Relaxed point defects in La3Al5O12 (Ia-3d)

Each is one defect in a periodic cell, named by the atoms that it adds and removes. Nearby atoms may have rearranged, and its site needn't be the most stable one. Unless it was free, the lattice is the bulk crystal's, which may come from another functional.

One interstitial Te atom (Al20La12O48Te, charge -2), loosely relaxed in r2SCAN:
81
Lattice="6.2002 6.2002 -6.2002 6.2002 6.2002 6.2002 6.2002 -6.2002 -6.2002" pbc="T T T"
Te 11.314 0.951 -10.64
O 13.697 2.579 -8.885
Al 10.685 -0.732 -8.76
O 9.645 0.645 -8.191
Al 12.368 3.118 -7.806
O 9.961 -2.339 -7.592
O 8.802 3.594 -7.545
O 6.878 -4.312 -6.715
O 12.942 4.44 -6.698
O 7.889 -0.464 -6.581
O 11.855 1.916 -6.604
Al 9.397 4.69 -6.257
Al 9.328 -1.415 -6.194
La 15.54 4.759 -6.193
Al 12.459 0.109 -6.083
La 9.234 1.6 -6.133
O 6.699 1.92 -5.775
O 8.122 5.809 -5.72
O 14.177 6.693 -5.63
O 10.562 -0.331 -5.547
O 8.879 -2.635 -4.975
O 14.894 2.648 -4.967
O 9.978 3.596 -4.997
La 6.513 -2.701 -4.7
La 12.4 3.208 -4.69
Al 6.147 3.29 -4.58
O 12.834 0.7 -4.367
O 11.94 5.728 -4.417
O 6.618 -0.366 -4.324
O 15.629 4.767 -3.759
O 8.969 1.252 -3.655
O 7.712 3.462 -3.655
O 9.675 7.505 -3.674
O 4.844 2.369 -3.567
O 13.679 8.796 -3.452
O 5.736 4.581 -3.431
Al 15.42 3.056 -3.203
La 10.848 -0.041 -3.139
La 4.676 0.11 -3.097
Al 7.795 0.084 -3.052
Al 9.378 3.1 -3.115
La 7.619 6.107 -3.058
Al 10.813 6.246 -3.137
La 13.965 6.244 -3.096
Al 9.315 9.288 -3.064
O 4.889 -2.496 -2.751
O 11.129 2.592 -2.713
O 13.629 3.661 -2.67
O 8.82 -1.305 -2.629
O 9.725 4.96 -2.594
O 2.665 1.378 -2.484
O 6.676 0.637 -1.799
O 11.938 6.787 -1.845
Al 12.367 3.128 -1.57
La 6.344 3.182 -1.602
O 5.908 5.681 -1.469
La 12.377 9.28 -1.545
O 8.759 2.761 -1.312
O 9.87 8.933 -1.276
O 10.303 0.494 -0.938
O 4.415 -0.337 -0.607
O 11.78 4.412 -0.461
O 8.056 6.704 -0.537
Al 0.242 -0.021 -0.203
La 9.315 4.747 -0.076
Al 6.222 0.063 -0.021
La 3.169 1.629 -0.016
Al 9.251 1.63 -0.01
Al 12.359 6.33 -0.004
Al 9.322 7.805 -0.022
O 11.892 10.644 0.212
O 5.637 1.897 0.406
O 10.596 6.687 0.53
O 6.809 4.432 0.55
O 9.468 2.921 1.256
Al 6.227 3.131 1.561
O 8.872 5.137 2.519
O 4.926 3.632 2.684
Al 9.204 3.428 3.017
Al 7.758 6.367 3.066
O 6.699 5.689 4.288

One interstitial Te atom (Al20La12O48Te), loosely relaxed in r2SCAN:
81
Lattice="6.2002 6.2002 -6.2002 6.2002 6.2002 6.2002 6.2002 -6.2002 -6.2002" pbc="T T T"
Te 10.858 -0.327 -10.285
O 12.03 1.323 -9.506
Al 9.292 3.156 -9.229
O 13.851 2.755 -8.813
O 9.55 1.515 -8.296
Al 11.139 0.777 -8.051
Al 12.447 3.201 -7.839
O 8.649 3.661 -7.429
O 7.992 -0.447 -6.781
O 11.831 1.865 -6.793
O 6.66 -4.469 -6.593
O 12.913 4.416 -6.646
La 15.353 4.535 -6.435
Al 9.313 -1.52 -6.282
Al 9.274 4.711 -6.176
La 9.034 1.652 -5.994
O 10.553 -0.318 -5.768
O 6.682 1.784 -5.769
O 7.931 5.813 -5.662
O 14.209 6.609 -5.728
O 8.809 -2.669 -4.996
O 9.853 3.597 -4.899
Al 6.137 3.115 -4.695
La 12.401 3.122 -4.681
La 6.297 -3.012 -4.643
O 6.665 -0.557 -4.403
O 12.857 0.539 -4.407
O 12.043 5.642 -4.388
O 15.451 4.498 -4.104
O 9.738 7.424 -3.718
O 8.853 1.304 -3.612
O 4.868 2.52 -3.585
O 7.461 3.622 -3.574
O 13.721 8.684 -3.552
La 10.84 -0.013 -3.195
La 4.669 0.004 -3.143
Al 7.748 0.015 -3.105
Al 9.306 3.104 -3.064
La 7.759 6.16 -3.102
Al 10.889 6.159 -3.135
La 14.107 6.174 -3.119
O 4.925 -2.417 -2.684
O 8.923 -1.24 -2.654
O 11.097 2.509 -2.727
O 13.619 3.485 -2.672
O 2.665 1.207 -2.55
O 9.75 4.904 -2.545
O 6.604 0.55 -1.857
O 12.019 6.693 -1.865
Al 12.343 3.005 -1.56
La 6.162 3.141 -1.586
La 12.392 9.177 -1.631
O 5.991 5.583 -1.504
O 3.634 3.556 -1.377
O 8.76 2.649 -1.274
O 9.948 8.766 -1.348
O 10.569 0.37 -0.797
O 8.117 6.509 -0.571
O 4.353 -0.381 -0.524
O 11.854 4.318 -0.46
La 3.082 1.569 -0.054
Al 12.395 6.138 -0.063
Al 9.374 7.643 -0.08
Al 6.199 0.026 -0.004
Al 9.348 1.472 -0.01
La 9.374 4.546 -0.001
Al 6.441 6.027 0.16
O 11.859 10.464 0.204
O 5.63 1.819 0.373
O 6.852 4.286 0.521
O 10.634 6.538 0.518
O 8.623 8.613 1.151
O 9.901 2.609 1.295
Al 6.24 3.004 1.539
O 8.9 4.895 2.505
O 4.942 3.611 2.606
Al 3.171 3.071 3.022
Al 7.781 6.148 3.034
Al 9.184 9.124 2.976
O 6.632 5.582 4.231
Al 6.212 6.083 5.905

One interstitial Te atom (Al20La12O48Te, charge +2), loosely relaxed in r2SCAN:
81
Lattice="6.2002 6.2002 -6.2002 6.2002 6.2002 6.2002 6.2002 -6.2002 -6.2002" pbc="T T T"
O 11.976 0.609 -10.633
Al 10.86 0.124 -9.362
Al 9.422 -2.642 -9.186
O 13.689 2.555 -8.925
O 9.714 1.33 -8.745
Al 12.413 3.129 -7.822
O 8.666 3.741 -7.325
O 7.99 -0.382 -6.796
O 6.77 -4.411 -6.707
O 11.744 1.904 -6.74
O 13 4.407 -6.699
O 10.681 5.683 -6.568
Al 12.259 0.02 -6.398
La 15.458 4.681 -6.291
Al 9.231 -1.514 -6.204
La 9.235 1.576 -6.192
Al 18.557 6.191 -6.197
Al 9.346 4.709 -5.968
O 10.497 -0.387 -5.738
O 6.7 1.805 -5.74
O 14.215 6.636 -5.7
O 8.01 5.803 -5.59
O 14.829 2.662 -5.096
O 8.718 -2.652 -4.945
O 9.808 3.492 -4.826
La 6.254 -3.115 -4.74
O 12.505 0.674 -4.713
La 12.194 3.303 -4.737
Al 6.124 3.099 -4.643
O 6.644 -0.574 -4.415
O 11.969 5.671 -4.337
O 15.931 5.102 -3.754
O 8.893 1.266 -3.656
O 9.721 7.47 -3.642
O 4.746 2.61 -3.513
O 7.411 3.616 -3.522
O 13.652 8.749 -3.482
Al 9.265 -3.07 -3.15
La 4.689 -0.072 -3.177
Al 7.754 0.004 -3.135
La 10.876 -0.013 -3.124
Al 9.278 3.066 -3.057
La 7.73 6.196 -3.122
Al 10.815 6.184 -3.071
La 13.899 6.3 -3.143
O 4.946 -2.561 -2.772
O 11.142 2.571 -2.7
O 13.774 3.806 -2.693
O 8.881 -1.261 -2.577
O 9.685 4.915 -2.537
O 2.734 0.494 -1.952
O 6.588 0.572 -1.884
O 5.712 5.644 -1.913
O 11.942 6.741 -1.821
Al 12.457 3.096 -1.616
La 6.216 3.082 -1.542
La 12.205 9.158 -1.52
O 8.72 2.68 -1.297
O 3.652 3.565 -1.254
O 9.824 8.885 -1.343
O 7.97 6.62 -0.656
O 10.567 0.4 -0.621
O 11.861 4.359 -0.476
Al 9.296 7.695 -0.168
Al 9.303 1.523 -0.088
Al 6.231 0.028 -0.036
La 9.255 4.644 0.001
Al 12.393 6.156 -0.031
La 3.199 1.549 0.108
O 5.683 1.835 0.425
O 6.722 4.403 0.391
O 11.774 10.562 0.446
O 10.572 6.614 0.467
O 9.893 2.598 1.174
Al 6.205 3.134 1.554
Te 7.974 7.342 2.371
O 4.889 3.661 2.634
O 8.917 4.654 2.576
Al 9.419 2.948 2.894
Al 8.174 5.118 4.099
O 6.509 5.429 4.42

One interstitial Te atom (Al20La12O48Te, charge +4), loosely relaxed in r2SCAN:
81
Lattice="6.2002 6.2002 -6.2002 6.2002 6.2002 6.2002 6.2002 -6.2002 -6.2002" pbc="T T T"
O 11.708 0.674 -10.236
O 13.741 2.528 -8.922
O 11.223 3.329 -8.896
O 9.5 1.402 -8.585
Al 11.212 1.411 -8.511
O 11.865 -0.216 -7.943
Al 12.621 3.289 -7.775
O 8.664 3.589 -7.468
O 8.002 -0.468 -6.784
O 11.835 1.947 -6.843
O 6.749 -4.368 -6.661
O 13.024 4.46 -6.599
Al 9.339 -1.537 -6.29
La 15.415 4.638 -6.343
Al 9.262 4.67 -6.194
Al 12.395 6.203 -6.158
La 9.163 1.564 -6.114
O 6.757 1.743 -5.864
O 10.575 -0.381 -5.664
O 14.238 6.642 -5.659
O 7.947 5.831 -5.647
O 5.623 4.382 -5.543
O 8.799 -2.682 -5.001
O 14.91 2.628 -4.966
O 9.842 3.541 -4.923
La 6.308 -2.993 -4.754
La 12.341 3.109 -4.693
Al 6.313 2.867 -4.642
O 6.594 -0.585 -4.397
O 12.808 0.545 -4.414
O 12.004 5.614 -4.393
O 15.72 4.808 -3.836
O 8.83 1.256 -3.656
O 9.778 7.46 -3.702
O 4.957 2.431 -3.561
O 7.533 3.57 -3.541
Te 5.146 5.025 -3.545
O 13.585 8.761 -3.532
La 10.808 -0.011 -3.169
La 4.623 -0.037 -3.128
Al 7.729 -0.034 -3.132
Al 15.33 2.933 -3.137
Al 9.341 3.084 -3.096
Al 10.901 6.176 -3.129
La 13.952 6.224 -3.101
La 7.939 6.259 -3.05
O 11.11 2.499 -2.727
O 13.635 3.599 -2.73
O 8.838 -1.315 -2.59
O 2.639 1.212 -2.559
O 9.753 4.924 -2.551
O 11.988 6.759 -1.857
O 6.61 0.497 -1.839
Al 12.361 3.086 -1.609
La 12.351 9.276 -1.582
La 6.377 2.863 -1.513
O 3.702 3.564 -1.42
O 8.815 2.626 -1.271
O 9.859 8.847 -1.31
O 4.372 -0.451 -0.568
O 8.006 6.592 -0.575
O 10.653 0.371 -0.484
O 11.818 4.358 -0.486
La 3.143 1.559 -0.057
Al 12.371 6.151 -0.081
La 9.321 4.612 0.005
Al 9.307 7.716 -0.021
Al 9.366 1.527 0.052
Al 6.229 6.124 0.078
O 5.62 1.79 0.425
O 6.72 4.331 0.356
O 10.58 6.592 0.529
O 9.836 2.674 1.329
Al 6.145 3.099 1.521
O 8.875 4.9 2.522
O 4.902 3.675 2.653
Al 3.151 3.092 3.03
Al 7.728 6.156 3.041
Al 9.117 3.13 3.083
O 6.597 5.593 4.3
Al 6.292 6.265 5.945

One interstitial Te atom (Al20La12O48Te, charge +6), loosely relaxed in r2SCAN:
81
Lattice="6.2002 6.2002 -6.2002 6.2002 6.2002 6.2002 6.2002 -6.2002 -6.2002" pbc="T T T"
O 11.949 1.001 -10.323
O 11.449 3.58 -8.772
O 9.726 1.498 -8.648
Te 11.596 1.577 -8.573
O 13.494 2.257 -8.649
O 11.862 -0.425 -8.122
Al 13.138 3.939 -8.058
O 9.921 -2.471 -7.468
O 8.708 3.579 -7.526
O 6.764 -4.34 -6.707
O 7.983 -0.418 -6.728
O 11.686 1.661 -6.701
O 13.144 4.493 -6.449
Al 9.327 4.682 -6.279
Al 9.281 -1.485 -6.125
La 9.113 1.591 -6.083
La 15.633 4.705 -6.065
Al 12.395 6.182 -6.085
O 6.702 1.886 -5.722
O 5.767 4.532 -5.662
O 8.056 5.863 -5.728
O 14.288 6.74 -5.655
O 10.555 -0.393 -5.579
O 14.855 2.601 -5.012
O 9.837 3.565 -4.965
La 6.354 -2.912 -4.886
O 8.783 -2.719 -4.925
La 12.28 3.111 -4.795
Al 6.33 3.212 -4.618
O 6.518 -0.503 -4.478
O 12.769 0.546 -4.381
O 12.018 5.652 -4.345
O 15.695 4.744 -3.687
O 9.732 7.449 -3.679
O 8.831 1.247 -3.633
O 7.619 3.649 -3.47
O 13.594 8.778 -3.52
Al 7.682 0.001 -3.259
O 5.104 2.929 -3.322
Al 15.067 2.988 -3.277
La 7.871 6.019 -3.289
La 4.591 0.146 -3.21
Al 9.463 9.206 -3.183
La 10.815 0.002 -3.101
Al 9.42 3.133 -3.113
Al 10.901 6.214 -3.088
La 13.967 6.256 -3.109
O 11.109 2.457 -2.798
O 13.511 3.661 -2.77
O 8.419 -1.529 -2.626
O 2.625 1.328 -2.578
Al 4.58 4.528 -2.578
O 9.807 4.92 -2.553
O 6.602 0.339 -1.889
O 12.001 6.842 -1.837
Al 12.292 3.088 -1.647
La 12.359 9.331 -1.519
La 6.712 2.659 -1.43
O 8.992 2.65 -1.251
O 9.767 8.946 -1.34
O 4.429 -0.426 -0.595
O 7.934 6.55 -0.592
O 10.691 0.443 -0.492
O 11.784 4.404 -0.539
La 3.188 1.582 -0.079
Al 12.327 6.266 -0.079
Al 9.191 7.745 -0.13
La 9.334 4.7 -0.019
Al 9.471 1.588 0.125
Al 6.216 6.068 0.135
O 5.623 1.775 0.449
O 6.721 4.296 0.354
O 10.531 6.71 0.493
O 9.878 2.791 1.385
Al 6.133 3.1 1.54
O 8.897 5.004 2.539
O 4.901 3.709 2.672
Al 9.046 3.239 3.033
Al 7.714 6.224 3.062
O 6.614 5.626 4.303
Al 6.307 6.233 5.992

One interstitial Te atom (Al20La12O48Te, charge -1, atomic moments summing to 0.8 μB), loosely relaxed in r2SCAN:
81
Lattice="6.2002 6.2002 -6.2002 6.2002 6.2002 6.2002 6.2002 -6.2002 -6.2002" pbc="T T T"
Te 11.293 0.804 -10.611
O 13.697 2.579 -8.888
Al 10.625 -0.812 -8.644
O 9.661 0.636 -8.183
Al 12.378 3.112 -7.792
O 9.963 -2.313 -7.564
O 8.813 3.587 -7.551
O 6.823 -4.323 -6.692
O 12.941 4.435 -6.69
O 7.889 -0.443 -6.58
O 11.864 1.898 -6.605
Al 9.383 4.694 -6.261
Al 9.302 -1.409 -6.151
La 15.528 4.746 -6.204
Al 12.464 0.094 -6.08
La 9.235 1.6 -6.131
O 6.691 1.947 -5.756
O 8.107 5.82 -5.727
O 14.176 6.693 -5.646
O 10.562 -0.338 -5.533
O 8.838 -2.64 -4.96
O 14.892 2.642 -4.979
O 9.937 3.604 -4.981
La 6.452 -2.742 -4.689
La 12.382 3.202 -4.686
Al 6.135 3.356 -4.599
O 12.845 0.692 -4.377
O 11.943 5.723 -4.417
O 6.621 -0.402 -4.326
O 15.605 4.757 -3.731
O 9.686 7.508 -3.684
O 8.943 1.277 -3.649
O 7.651 3.524 -3.599
O 5.698 4.801 -3.571
O 4.864 2.469 -3.537
O 13.734 8.799 -3.497
Al 15.384 3.044 -3.221
La 10.853 -0.02 -3.136
La 4.691 0.136 -3.108
Al 7.794 0.076 -3.06
Al 9.35 3.121 -3.126
Al 10.822 6.248 -3.136
La 13.967 6.252 -3.103
Al 9.322 9.297 -3.072
La 7.656 6.164 -3.016
O 4.904 -2.516 -2.747
O 11.103 2.605 -2.714
O 13.619 3.633 -2.664
O 8.839 -1.293 -2.615
O 9.718 4.975 -2.578
O 2.674 1.365 -2.498
O 6.673 0.634 -1.806
O 11.945 6.793 -1.844
Al 12.345 3.126 -1.568
La 6.333 3.166 -1.586
La 12.399 9.274 -1.563
O 5.914 5.622 -1.455
O 8.728 2.779 -1.303
O 9.871 8.929 -1.286
O 10.338 0.525 -0.913
O 4.41 -0.338 -0.609
O 11.784 4.417 -0.457
O 8.069 6.686 -0.546
Al 9.222 1.62 -0.054
La 9.338 4.735 -0.055
Al 6.215 0.053 -0.023
La 3.166 1.627 -0.011
Al 12.366 6.337 0.002
Al 9.327 7.801 -0.033
O 11.876 10.658 0.156
O 5.641 1.897 0.396
O 10.601 6.693 0.54
O 6.846 4.417 0.551
O 9.666 2.828 1.255
Al 6.237 3.127 1.556
O 8.909 5.108 2.492
O 4.937 3.63 2.673
Al 9.246 3.406 3.023
Al 7.78 6.34 3.037
O 6.715 5.68 4.258
Al 6.438 6.186 5.953

One interstitial Te atom (Al20La12O48Te, charge +1, atomic moments summing to 0.7 μB), loosely relaxed in r2SCAN:
81
Lattice="6.2002 6.2002 -6.2002 6.2002 6.2002 6.2002 6.2002 -6.2002 -6.2002" pbc="T T T"
Te 11.002 -0.389 -10.368
O 12.004 1.284 -9.538
Al 9.292 3.125 -9.263
O 13.825 2.74 -8.82
O 9.581 1.387 -8.39
Al 11.194 0.83 -8.03
Al 12.449 3.247 -7.837
O 8.685 3.594 -7.451
O 7.984 -0.449 -6.775
O 11.817 1.917 -6.798
O 6.684 -4.448 -6.622
O 12.919 4.435 -6.636
La 15.337 4.551 -6.434
Al 9.31 -1.524 -6.276
Al 9.276 4.689 -6.201
La 9.038 1.63 -6.008
O 10.555 -0.322 -5.752
O 6.683 1.796 -5.775
O 7.924 5.796 -5.698
O 14.223 6.608 -5.711
O 8.802 -2.667 -4.988
O 14.843 2.496 -5.038
O 9.842 3.587 -4.907
La 6.301 -3.002 -4.651
Al 6.15 3.089 -4.668
La 12.372 3.113 -4.684
O 6.654 -0.551 -4.401
O 12.853 0.545 -4.413
O 12.021 5.641 -4.389
O 15.552 4.571 -4
O 9.725 7.424 -3.712
O 8.85 1.299 -3.627
O 4.877 2.51 -3.565
O 7.472 3.616 -3.563
O 13.707 8.672 -3.528
La 10.828 -0.022 -3.204
La 4.661 -0.001 -3.133
Al 7.741 0.017 -3.105
Al 9.308 3.1 -3.071
La 7.788 6.149 -3.077
Al 10.879 6.166 -3.131
La 14.039 6.165 -3.116
O 4.922 -2.439 -2.7
O 11.1 2.512 -2.727
O 13.62 3.527 -2.691
O 8.907 -1.245 -2.638
O 2.652 1.213 -2.559
O 9.751 4.903 -2.542
O 12.003 6.706 -1.86
O 6.607 0.553 -1.849
Al 12.35 3.032 -1.573
La 6.176 3.116 -1.575
La 12.373 9.197 -1.618
O 5.95 5.592 -1.508
O 3.632 3.548 -1.366
O 8.76 2.651 -1.279
O 9.928 8.778 -1.339
O 10.588 0.379 -0.799
O 8.095 6.52 -0.551
O 4.351 -0.395 -0.538
O 11.846 4.327 -0.46
Al 12.382 6.145 -0.055
Al 9.357 7.662 -0.059
Al 6.194 0.029 -0.002
Al 9.348 1.477 -0.029
La 3.099 1.565 -0.045
La 9.378 4.553 0.005
Al 6.426 5.997 0.173
O 11.798 10.496 0.276
O 5.63 1.808 0.385
O 6.849 4.271 0.522
O 10.621 6.554 0.526
O 9.892 2.587 1.295
Al 6.233 2.996 1.552
O 8.899 4.883 2.498
O 4.934 3.605 2.617
Al 3.157 3.073 3.029
Al 7.784 6.144 3.016
Al 9.198 9.144 3.011
O 6.639 5.554 4.213
Al 6.253 6.139 5.842

One interstitial Te atom (Al20La12O48Te, charge +3, atomic moments summing to 0.8 μB), loosely relaxed in r2SCAN:
81
Lattice="6.2002 6.2002 -6.2002 6.2002 6.2002 6.2002 6.2002 -6.2002 -6.2002" pbc="T T T"
O 11.966 0.585 -10.613
Al 10.823 0.03 -9.379
O 13.684 2.595 -8.942
O 9.716 1.287 -8.783
Al 12.401 3.199 -7.851
O 8.696 3.731 -7.242
O 7.983 -0.376 -6.818
O 11.693 1.972 -6.826
O 12.97 4.437 -6.692
O 6.727 -4.43 -6.638
Al 12.165 0.244 -6.494
Al 9.248 -1.508 -6.292
Al 6.22 0.002 -6.215
La 9.216 1.596 -6.183
La 15.443 4.666 -6.244
Al 18.418 6.216 -6.167
Al 9.517 4.677 -5.947
O 8.114 5.797 -5.88
O 10.535 -0.401 -5.835
O 6.725 1.814 -5.738
O 14.187 6.657 -5.652
O 8.74 -2.61 -4.981
O 14.95 2.61 -4.886
O 9.94 3.479 -4.811
La 6.237 -3.074 -4.717
O 12.401 0.892 -4.742
La 12.357 3.249 -4.69
Al 6.174 3.102 -4.619
O 6.637 -0.55 -4.402
O 11.939 5.719 -4.42
O 8.895 1.271 -3.685
O 15.891 4.986 -3.728
O 9.706 7.513 -3.709
O 4.887 2.555 -3.464
O 7.479 3.666 -3.541
O 13.675 8.717 -3.44
Al 15.538 3.279 -3.163
Al 15.581 9.151 -3.238
Al 9.273 -3.042 -3.146
La 4.716 0.037 -3.129
Al 7.765 0.019 -3.131
La 10.868 0.001 -3.099
Al 9.298 3.042 -3.102
La 13.908 6.233 -3.106
La 7.741 6.258 -3.149
Al 10.831 6.254 -3.14
O 4.922 -2.522 -2.788
O 11.12 2.544 -2.65
O 13.717 3.599 -2.72
O 8.883 -1.248 -2.571
O 9.712 4.956 -2.623
O 2.48 0.806 -2.337
O 6.628 0.613 -1.868
O 5.746 5.654 -1.92
O 11.923 6.747 -1.836
Al 1.947 -0.819 -1.626
Al 12.447 3.038 -1.59
La 6.215 3.187 -1.54
La 12.215 9.183 -1.493
O 3.617 3.541 -1.352
O 8.698 2.683 -1.327
O 9.799 8.883 -1.305
O 7.949 6.685 -0.686
O 10.494 0.435 -0.566
O 4.437 -0.404 -0.541
O 11.906 4.374 -0.496
La 9.51 4.654 -0.28
Al 6.239 0.07 -0.043
La 3.184 1.641 0.022
Al 9.237 1.568 -0.04
Al 9.28 7.748 -0.045
O 5.7 1.935 0.401
O 10.592 6.634 0.502
O 11.763 10.57 0.513
O 6.927 4.536 0.684
O 9.825 2.722 1.182
Al 6.236 3.123 1.623
Te 7.833 6.139 1.983
O 4.899 3.666 2.659
O 8.902 4.707 2.949
O 6.413 5.432 4.552

One interstitial Te atom (Al20La12O48Te, charge +5, atomic moments summing to 0.9 μB), loosely relaxed in r2SCAN:
81
Lattice="6.2002 6.2002 -6.2002 6.2002 6.2002 6.2002 6.2002 -6.2002 -6.2002" pbc="T T T"
O 12.031 0.881 -10.521
O 13.791 2.458 -8.884
O 11.531 3.621 -8.776
O 9.683 1.492 -8.671
Te 11.568 1.533 -8.614
Al 13.225 3.953 -8.11
O 9.859 -2.504 -7.494
O 8.714 3.579 -7.53
O 6.771 -4.325 -6.727
O 7.976 -0.416 -6.741
O 11.678 1.619 -6.673
O 13.15 4.487 -6.484
Al 9.32 4.687 -6.279
Al 9.27 -1.489 -6.138
La 9.13 1.584 -6.098
La 15.625 4.712 -6.063
Al 12.407 6.189 -6.104
O 6.708 1.879 -5.726
O 5.736 4.507 -5.661
O 8.057 5.852 -5.711
O 10.539 -0.409 -5.574
O 14.273 6.742 -5.635
O 14.84 2.592 -5.001
O 9.841 3.569 -4.977
La 6.364 -2.94 -4.875
O 8.783 -2.702 -4.939
La 12.281 3.101 -4.813
Al 6.324 3.203 -4.617
O 6.547 -0.486 -4.453
O 12.766 0.534 -4.372
O 12.025 5.639 -4.361
O 8.844 1.304 -3.654
O 15.688 4.731 -3.68
O 9.775 7.424 -3.702
O 7.611 3.668 -3.483
O 13.567 8.765 -3.513
O 5.087 2.891 -3.336
Al 15.048 2.966 -3.263
La 7.863 6.067 -3.251
La 4.597 0.094 -3.165
Al 7.693 0.076 -3.234
Al 9.391 9.163 -3.153
La 10.801 -0.003 -3.079
Al 9.411 3.144 -3.124
Al 10.91 6.195 -3.096
La 13.952 6.239 -3.108
O 11.1 2.47 -2.806
O 13.496 3.658 -2.777
O 8.512 -1.371 -2.564
O 2.625 1.305 -2.575
Al 4.57 4.476 -2.581
O 9.804 4.918 -2.55
O 6.601 0.426 -1.875
O 5.687 5.613 -1.879
O 11.999 6.824 -1.832
Al 12.277 3.094 -1.647
La 12.338 9.34 -1.51
La 6.685 2.752 -1.419
O 9.821 8.948 -1.29
O 8.968 2.661 -1.243
O 4.429 -0.427 -0.597
O 7.934 6.575 -0.609
O 10.658 0.454 -0.5
O 11.777 4.406 -0.526
La 3.174 1.572 -0.057
Al 12.327 6.26 -0.065
Al 9.207 7.745 -0.109
La 9.333 4.7 -0.019
Al 9.443 1.593 0.124
Al 6.195 6.058 0.134
O 5.618 1.783 0.441
O 6.73 4.299 0.41
O 10.53 6.695 0.522
O 9.865 2.784 1.397
Al 6.096 3.094 1.561
O 8.872 4.991 2.546
O 4.862 3.689 2.693
Al 9.009 3.23 3.031
Al 7.691 6.212 3.091
O 6.588 5.639 4.346
Al 6.27 6.265 6.086
